Relaxed point defects in Y2C3N6 (C2/m)

Each is one defect in a periodic cell, named by the atoms that it adds and removes. Nearby atoms may have rearranged, and its site needn't be the most stable one. Unless it was free, the lattice is the bulk crystal's, which may come from another functional.

One interstitial He atom (C15HeN30Y10), relaxed in r2SCAN with the lattice free:
56
Lattice="-8.3861 0 5.0262 7.4706 -5.6729 5.0201 23.3272 0 5.014" pbc="T T T"
He -0.013 0 0.029
N 2.607 0 1.405
C -4.198 0 2.543
C 2.165 0 2.547
C 8.48 0 2.537
N 5.602 -2.367 3.727
N -4.629 0 3.689
N 1.721 0 3.688
N 8.051 0 3.684
N 14.408 0 3.683
Y 10.644 -3.827 5.049
Y 13.811 -1.841 5.047
Y 4.287 -3.827 5.051
Y 1.12 -1.841 5.052
Y 7.465 -1.843 5.05
N -0.18 -3.317 6.375
N 6.15 -3.302 6.376
N 12.507 -3.309 6.37
N 18.842 -3.315 6.37
N -3.349 -2.364 6.376
N 2.985 -2.358 6.376
N 9.329 -2.367 6.373
N 15.676 -2.356 6.369
N 22.006 -2.371 6.37
N 0.523 0 6.417
N 6.88 0 6.416
N 13.208 0 6.411
N 19.561 0 6.412
C 0.108 -3.332 7.563
C 6.438 -3.333 7.563
C 12.79 -3.331 7.559
C 19.129 -3.339 7.557
C 25.468 -3.331 7.555
C -3.067 -2.342 7.565
C 3.273 -2.334 7.563
C 9.612 -2.342 7.561
C 15.964 -2.341 7.557
C 22.294 -2.34 7.557
C 6.451 0 7.563
C 12.764 0 7.552
N 0.396 -3.301 8.75
N 13.072 -3.306 8.747
N 19.417 -3.315 8.744
N 25.751 -3.309 8.743
N 9.894 -2.364 8.75
N 16.252 -2.372 8.743
N 22.582 -2.356 8.744
N 12.322 0 8.693
N 6.725 -3.317 8.75
N 3.56 -2.358 8.75
Y 8.59 -3.832 10.072
Y 14.936 -3.83 10.07
Y 21.282 -3.832 10.067
Y 11.758 -1.846 10.071
Y 18.114 -1.846 10.069
N 16.8 -3.306 11.393
